Relaxed structures: P63/mmc Mg(0001) on Fm-3m Pt(111)

7 cells of Mg(0001) on 9 of Pt(111), with [41-50] along [10-1]; the film is strained by +0.4% and +0.4% in the plane and −0.1% along its normal. The learned potential PET-MAD placed the film on the substrate, for up to three pairs of terminations. DFT then relaxed up to 6 Å on each side of the interface, with the rest of the substrate held and the rest of the film rigid, and the same atoms of each slab alone.

The interface (Mg35Pt54), relaxed in r2SCAN+rVV10:
89
Lattice="8.3482 0 0 -4.1741 7.2298 0 0 0 38.4" pbc="T T F"
Pt 1.393 0.808 7.254
Pt 4.176 0.808 7.254
Pt 6.959 0.808 7.254
Pt 0.002 3.218 7.254
Pt 2.785 3.218 7.254
Pt 5.567 3.218 7.254
Pt -1.39 5.628 7.254
Pt 1.393 5.628 7.254
Pt 4.176 5.628 7.254
Pt 0.001 1.607 9.545
Pt 2.784 1.607 9.545
Pt 5.566 1.607 9.545
Pt -1.391 4.017 9.545
Pt 1.392 4.017 9.545
Pt 4.175 4.017 9.545
Pt -2.782 6.427 9.545
Pt 0.001 6.427 9.545
Pt 2.784 6.427 9.545
Pt 0 0 11.796
Pt 2.783 0 11.796
Pt 5.566 0 11.796
Pt -1.391 2.41 11.796
Pt 1.391 2.41 11.796
Pt 4.174 2.41 11.796
Pt -2.783 4.82 11.796
Pt 0 4.82 11.796
Pt 2.783 4.82 11.796
Pt 1.339 0.843 14.046
Pt 4.122 0.841 14.046
Pt 6.902 0.835 14.049
Pt -0.054 3.242 14.032
Pt 2.741 3.243 14.048
Pt 5.508 3.243 14.044
Pt -1.448 5.662 14.029
Pt 1.347 5.655 14.033
Pt 4.127 5.658 14.048
Pt -0.066 1.641 16.321
Pt 5.5 1.64 16.337
Pt 2.738 1.659 16.339
Pt 1.356 4.036 16.272
Pt -1.472 4.055 16.267
Pt 4.131 4.06 16.342
Pt -2.829 6.495 16.322
Pt -0.042 6.482 16.273
Pt 2.748 6.457 16.322
Pt -0.049 4.846 18.455
Pt 6.862 2.488 18.636
Pt 8.318 0.048 18.732
Pt 2.833 0.076 18.656
Pt 1.308 2.426 18.669
Pt 2.727 4.795 18.663
Pt -2.804 4.94 18.665
Pt 1.4 7.22 18.667
Pt 4.145 2.47 18.767
Mg 4.45 0.789 20.821
Mg -0.297 1.808 20.781
Mg 2.535 3.108 20.818
Mg 5.531 3.58 20.812
Mg 2.847 6.191 20.79
Mg -2.551 6.708 20.793
Mg 0.026 4.96 20.924
Mg 6.556 0.473 23.424
Mg 1.237 1.446 23.43
Mg -1.158 3.515 23.45
Mg 4.747 5.562 23.436
Mg 4.183 2.497 23.478
Mg 1.799 4.585 23.465
Mg -0.616 6.617 23.465
Mg 4.798 0.805 26.007
Mg -0.568 1.838 26.007
Mg 2.413 2.871 26.007
Mg 5.395 3.903 26.007
Mg 0.028 4.936 26.007
Mg 3.01 5.969 26.007
Mg -2.357 7.002 26.007
Mg 6.589 0.459 28.6
Mg 1.223 1.492 28.6
Mg 4.204 2.525 28.6
Mg -1.163 3.558 28.6
Mg 1.819 4.591 28.6
Mg 4.801 5.623 28.6
Mg -0.566 6.656 28.6
Mg 4.799 0.805 31.211
Mg -0.568 1.837 31.211
Mg 2.414 2.87 31.211
Mg 5.395 3.903 31.211
Mg 0.029 4.936 31.211
Mg 3.01 5.969 31.211
Mg -2.357 7.002 31.211

The strained slab of P63/mmc Mg(0001) alone (Mg35), relaxed in r2SCAN+rVV10:
35
Lattice="8.3482 0 0 -4.1741 7.2298 0 0 0 24" pbc="T T F"
Mg 4.797 0.784 6.768
Mg -0.57 1.817 6.768
Mg 2.412 2.85 6.768
Mg 5.393 3.883 6.768
Mg 0.027 4.916 6.768
Mg 3.008 5.948 6.768
Mg -2.358 6.981 6.767
Mg 6.564 0.447 9.422
Mg 1.197 1.48 9.421
Mg 4.179 2.513 9.421
Mg -1.188 3.546 9.421
Mg 1.794 4.579 9.421
Mg 4.775 5.612 9.421
Mg -0.592 6.644 9.421
Mg 4.787 0.792 11.997
Mg -0.579 1.825 11.997
Mg 2.402 2.858 11.997
Mg 5.384 3.891 11.997
Mg 0.017 4.924 11.997
Mg 2.999 5.956 11.997
Mg -2.368 6.989 11.997
Mg 6.578 0.447 14.589
Mg 1.212 1.48 14.589
Mg 4.193 2.512 14.589
Mg -1.174 3.545 14.589
Mg 1.808 4.578 14.589
Mg 4.789 5.611 14.589
Mg -0.577 6.644 14.589
Mg 4.788 0.792 17.201
Mg -0.579 1.825 17.201
Mg 2.403 2.858 17.201
Mg 5.384 3.891 17.201
Mg 0.018 4.923 17.201
Mg 2.999 5.956 17.201
Mg -2.368 6.989 17.201
